Relaxed structures: Pnma P2O5(100) on P63mc CdS(11-20)

3 cells of P2O5(100) on 2 of CdS(11-20), with [001] along [0001]; the film is strained by −2.0% and −4.7% in the plane and +2.7% along its normal. The learned potential PET-MAD placed the film on the substrate, for up to three pairs of terminations. DFT then relaxed up to 6 Å on each side of the interface, with the rest of the substrate held and the rest of the film rigid, and the same atoms of each slab alone.

The interface (36 Cd, 120 O, 48 P and 36 S atoms), relaxed in r2SCAN+rVV10:
240
Lattice="6.7608 0 0 0 14.3734 0 0 0 51.84" pbc="T T F"
S 0.743 2.268 6.802
S 4.123 4.918 6.806
S 0.743 9.455 6.802
S 4.123 12.104 6.806
Cd 3.047 2.802 7.42
Cd 6.428 4.382 7.42
Cd 3.047 9.989 7.42
Cd 6.428 11.569 7.42
Cd 6.753 1.165 8.923
Cd 3.371 6.02 8.927
Cd 6.753 8.352 8.923
Cd 3.371 13.207 8.927
S 4.187 1.238 9.024
S 0.806 5.948 9.023
S 4.187 8.425 9.024
S 0.806 13.135 9.023
S 0.809 2.373 11.045
S 4.19 4.813 11.046
S 0.809 9.56 11.045
S 4.19 11.999 11.046
Cd 3.357 2.417 11.116
Cd 6.738 4.767 11.116
Cd 3.357 9.604 11.116
Cd 6.738 11.954 11.116
Cd 0.003 1.198 13.142
S 4.223 1.198 13.142
S 0.842 5.989 13.142
Cd 3.383 5.989 13.142
Cd 0.003 8.384 13.142
S 4.223 8.384 13.142
S 0.842 13.176 13.142
Cd 3.383 13.176 13.142
S 0.842 2.396 15.217
Cd 3.383 2.396 15.217
Cd 0.003 4.791 15.217
S 4.223 4.791 15.217
S 0.842 9.582 15.217
Cd 3.383 9.582 15.217
Cd 0.003 11.978 15.217
S 4.223 11.978 15.217
Cd 0.003 1.198 17.291
S 4.223 1.198 17.291
S 0.842 5.989 17.291
Cd 3.383 5.989 17.291
Cd 0.003 8.384 17.291
S 4.223 8.384 17.291
S 0.842 13.176 17.291
Cd 3.383 13.176 17.291
Cd 3.368 2.397 19.333
Cd 6.75 4.721 19.313
S 0.833 9.665 19.314
Cd 3.376 9.667 19.285
S 0.825 2.331 19.401
S 4.203 4.798 19.387
S 4.192 12.066 19.429
Cd 6.745 12.069 19.4
S 0.836 5.994 21.334
Cd 0.023 8.376 21.34
S 4.229 8.445 21.344
S 4.222 1.235 21.443
Cd 3.383 6.06 21.473
Cd 0.02 1.223 21.591
S 0.776 13.15 21.571
Cd 3.343 13.217 21.574
Cd 3.178 2.926 22.937
Cd 3.08 9.958 22.968
Cd 6.484 4.716 23.186
Cd 6.436 11.505 23.191
S 0.844 2.547 23.548
S 0.788 9.315 23.525
S 4.1 5.068 23.676
S 4.086 12.069 23.687
O 0.052 5.974 25.46
O 6.561 0.875 25.804
O 6.663 11.252 25.767
P 0.692 6.022 26.752
P 0.628 1.143 26.946
P 0.678 10.959 26.944
O 1.524 2.452 27.006
O 1.633 7.262 26.997
O 1.547 9.64 26.989
O 1.675 4.836 27.058
O 1.743 0.068 27.256
O 1.777 12.021 27.283
O 4.07 6.047 27.38
O 4.177 10.899 27.525
O 4.177 1.195 27.574
P 1.632 8.45 28.029
P 1.639 3.624 28.06
O 6.539 6.041 28.052
O 6.635 1.252 28.347
O 6.627 10.847 28.302
P 1.739 13.245 28.265
O 3.142 3.567 28.523
P 5.02 6.039 28.463
O 3.136 8.491 28.49
P 5.092 10.861 28.639
P 5.103 1.232 28.678
O 3.227 13.249 28.729
O 0.659 3.677 29.12
O 0.653 8.412 29.089
O 0.706 13.233 29.273
O 4.983 4.849 29.494
O 4.986 7.233 29.491
O 5.006 9.624 29.607
O 5.079 0.062 29.736
O 5.013 2.461 29.657
O 5.066 12.019 29.706
P 4.022 3.656 29.827
P 4.019 8.428 29.799
P 4.125 13.231 30.005
O 2.315 1.237 30.145
O 2.272 6.039 30.115
O 2.304 10.834 30.139
O 3.414 3.703 31.148
O 3.411 8.398 31.12
O 3.512 13.22 31.324
P 1.746 1.261 31.482
P 1.746 6.052 31.47
P 1.746 10.844 31.481
O 0.784 0.081 31.831
O 0.812 2.478 31.787
O 0.784 4.872 31.831
O 0.812 7.269 31.787
O 0.784 9.663 31.831
O 0.812 12.06 31.787
O 5.182 1.229 32.117
O 5.182 6.02 32.117
O 5.182 10.811 32.117
O 2.695 1.265 32.718
O 2.695 6.056 32.718
O 2.695 10.847 32.718
P 0.811 3.655 32.821
P 0.811 8.447 32.821
P 0.811 13.238 32.821
P 4.193 1.251 33.163
P 4.193 6.042 33.163
P 4.193 10.833 33.163
O 6.074 3.667 33.265
O 6.074 8.458 33.265
O 6.074 13.249 33.265
O 1.801 3.635 33.869
O 1.801 8.426 33.869
O 1.801 13.217 33.869
O 4.189 0.073 34.194
O 4.17 2.467 34.157
O 4.189 4.864 34.194
O 4.17 7.258 34.157
O 4.189 9.655 34.194
O 4.17 12.049 34.157
P 5.123 3.652 34.497
P 5.123 8.443 34.497
P 5.123 13.234 34.497
O 0.038 1.25 34.785
O 0.038 6.041 34.785
O 0.038 10.832 34.785
O 5.657 3.633 35.846
O 5.657 8.424 35.846
O 5.657 13.215 35.846
P 0.573 1.218 36.133
P 0.573 6.009 36.133
P 0.573 10.8 36.133
O 1.503 0.003 36.432
O 1.503 4.794 36.432
O 1.503 9.585 36.432
O 1.529 2.4 36.476
O 1.529 7.191 36.476
O 1.529 11.982 36.476
O 3.895 1.239 36.758
O 3.895 6.03 36.758
O 3.895 10.821 36.758
O 6.38 1.209 37.364
O 6.38 6 37.364
O 6.38 10.792 37.364
P 1.501 3.618 37.466
P 1.501 8.409 37.466
P 1.501 13.2 37.466
P 4.883 1.221 37.808
P 4.883 6.012 37.808
P 4.883 10.803 37.808
O 2.999 3.607 37.91
O 2.999 8.398 37.91
O 2.999 13.189 37.91
O 0.516 3.639 38.513
O 0.516 8.43 38.513
O 0.516 13.221 38.513
O 4.911 0.002 38.797
O 4.88 2.397 38.841
O 4.911 4.793 38.797
O 4.88 7.189 38.841
O 4.911 9.584 38.797
O 4.88 11.98 38.841
P 3.949 3.614 39.148
P 3.949 8.405 39.148
P 3.949 13.197 39.148
O 2.227 1.229 39.435
O 2.227 6.021 39.435
O 2.227 10.812 39.435
O 3.394 3.632 40.492
O 3.394 8.423 40.492
O 3.394 13.215 40.492
P 1.621 1.226 40.757
P 1.621 6.017 40.757
P 1.621 10.809 40.757
O 0.657 0.027 41.025
O 0.659 2.427 41.026
O 0.657 4.818 41.025
O 0.659 7.218 41.026
O 0.657 9.609 41.025
O 0.659 12.009 41.026
O 5.008 1.229 41.466
O 5.008 6.02 41.466
O 5.008 10.811 41.466
O 2.511 1.225 42.05
P 0.618 3.623 42.052
O 2.511 6.016 42.05
P 0.618 8.414 42.052
O 2.511 10.807 42.05
P 0.618 13.205 42.052
O 5.857 3.623 42.433
O 5.857 8.414 42.433
O 5.857 13.206 42.433
P 4.01 1.229 42.508
P 4.01 6.02 42.508
P 4.01 10.811 42.508
O 1.558 3.625 43.145
O 1.558 8.416 43.145
O 1.558 13.207 43.145
O 4.037 0.043 43.543
O 4.025 2.424 43.53
O 4.037 4.834 43.543
O 4.025 7.215 43.53
O 4.037 9.625 43.543
O 4.025 12.007 43.53
P 5.021 3.623 43.783
P 5.021 8.414 43.783
P 5.021 13.205 43.783
O 5.729 3.612 45.034
O 5.729 8.403 45.034
O 5.729 13.194 45.034

The strained slab of Pnma P2O5(100) alone (120 O and 48 P atoms), relaxed in r2SCAN+rVV10:
168
Lattice="6.7608 0 0 0 14.3734 0 0 0 33.6" pbc="T T F"
O 6.698 1.246 7.096
O 6.699 6.038 7.095
O 6.699 10.828 7.094
P 0.655 1.262 8.34
P 0.655 6.053 8.339
P 0.655 10.843 8.339
O 1.653 0.067 8.596
O 1.631 2.479 8.575
O 1.653 4.859 8.595
O 1.631 7.271 8.576
O 1.655 9.65 8.595
O 1.631 12.061 8.575
O 4.114 1.26 8.978
O 4.116 6.051 8.979
O 4.116 10.842 8.979
P 1.659 3.66 9.611
P 1.661 8.453 9.611
P 1.659 13.242 9.612
O 6.577 1.263 9.694
O 6.58 6.054 9.695
O 6.58 10.844 9.694
P 5.054 1.259 10.071
O 3.158 3.647 10.072
P 5.057 6.049 10.072
O 3.159 8.439 10.072
P 5.057 10.84 10.072
O 3.157 13.228 10.072
O 0.662 3.66 10.654
O 0.662 8.448 10.654
O 0.66 13.239 10.654
O 5.013 0.06 11.092
O 5.013 2.45 11.102
O 5.015 4.85 11.092
O 5.016 7.241 11.102
O 5.017 9.641 11.092
O 5.012 12.032 11.101
P 4.047 3.652 11.366
P 4.049 8.443 11.365
P 4.047 13.234 11.365
O 2.281 1.247 11.617
O 2.28 6.038 11.617
O 2.283 10.831 11.618
O 3.443 3.652 12.689
O 3.446 8.444 12.688
O 3.442 13.234 12.688
P 1.729 1.263 12.962
P 1.729 6.054 12.963
P 1.729 10.846 12.962
O 0.767 0.083 13.316
O 0.795 2.48 13.271
O 0.767 4.874 13.316
O 0.795 7.271 13.271
O 0.767 9.665 13.316
O 0.795 12.062 13.271
O 5.164 1.231 13.601
O 5.164 6.022 13.601
O 5.164 10.814 13.601
O 2.678 1.267 14.202
O 2.678 6.058 14.202
O 2.678 10.849 14.202
P 0.794 3.658 14.306
P 0.794 8.449 14.306
P 0.794 13.24 14.306
P 4.176 1.253 14.647
P 4.176 6.045 14.647
P 4.176 10.836 14.647
O 6.057 3.669 14.749
O 6.057 8.46 14.749
O 6.057 13.251 14.749
O 1.784 3.637 15.354
O 1.784 8.428 15.354
O 1.784 13.219 15.354
O 4.153 2.469 15.641
O 4.153 7.26 15.641
O 4.153 12.052 15.641
O 4.172 0.075 15.678
O 4.172 4.866 15.678
O 4.172 9.657 15.678
P 5.106 3.654 15.981
P 5.106 8.445 15.981
P 5.106 13.236 15.981
O 0.021 1.252 16.269
O 0.021 6.043 16.269
O 0.021 10.835 16.269
O 5.64 3.635 17.33
O 5.64 8.426 17.33
O 5.64 13.217 17.33
P 0.556 1.221 17.618
P 0.556 6.012 17.618
P 0.556 10.803 17.618
O 1.485 0.005 17.916
O 1.485 4.796 17.916
O 1.485 9.587 17.916
O 1.512 2.402 17.96
O 1.512 7.193 17.96
O 1.512 11.984 17.96
O 3.878 1.241 18.242
O 3.878 6.032 18.242
O 3.878 10.824 18.242
O 6.363 1.212 18.848
O 6.363 6.003 18.848
O 6.363 10.794 18.848
P 1.484 3.62 18.951
P 1.484 8.411 18.951
P 1.484 13.203 18.951
P 4.866 1.223 19.292
P 4.866 6.014 19.292
P 4.866 10.806 19.292
O 2.981 3.609 19.395
O 2.981 8.4 19.395
O 2.981 13.191 19.395
O 0.499 3.641 19.997
O 0.499 8.432 19.997
O 0.499 13.223 19.997
O 4.894 0.004 20.281
O 4.863 2.4 20.326
O 4.894 4.795 20.281
O 4.863 7.191 20.326
O 4.894 9.587 20.281
O 4.863 11.982 20.326
P 3.932 3.617 20.632
P 3.932 8.408 20.632
P 3.932 13.199 20.632
O 2.21 1.232 20.92
O 2.21 6.023 20.92
O 2.21 10.814 20.92
O 3.377 3.635 21.976
O 3.377 8.426 21.976
O 3.377 13.217 21.976
P 1.604 1.228 22.241
P 1.604 6.02 22.241
P 1.604 10.811 22.241
O 0.64 0.029 22.509
O 0.642 2.429 22.51
O 0.64 4.821 22.509
O 0.642 7.221 22.51
O 0.64 9.612 22.509
O 0.642 12.012 22.51
O 4.99 1.231 22.95
O 4.99 6.022 22.95
O 4.99 10.813 22.95
O 2.494 1.227 23.535
P 0.601 3.625 23.536
O 2.494 6.018 23.535
P 0.601 8.416 23.536
O 2.494 10.809 23.535
P 0.601 13.207 23.536
O 5.84 3.625 23.917
O 5.84 8.417 23.917
O 5.84 13.208 23.917
P 3.992 1.231 23.992
P 3.992 6.022 23.992
P 3.992 10.813 23.992
O 1.541 3.627 24.629
O 1.541 8.419 24.629
O 1.541 13.21 24.629
O 4.02 0.045 25.027
O 4.008 2.427 25.014
O 4.02 4.836 25.027
O 4.008 7.218 25.014
O 4.02 9.627 25.027
O 4.008 12.009 25.014
P 5.004 3.625 25.268
P 5.004 8.416 25.268
P 5.004 13.207 25.268
O 5.712 3.614 26.518
O 5.712 8.405 26.518
O 5.712 13.196 26.518
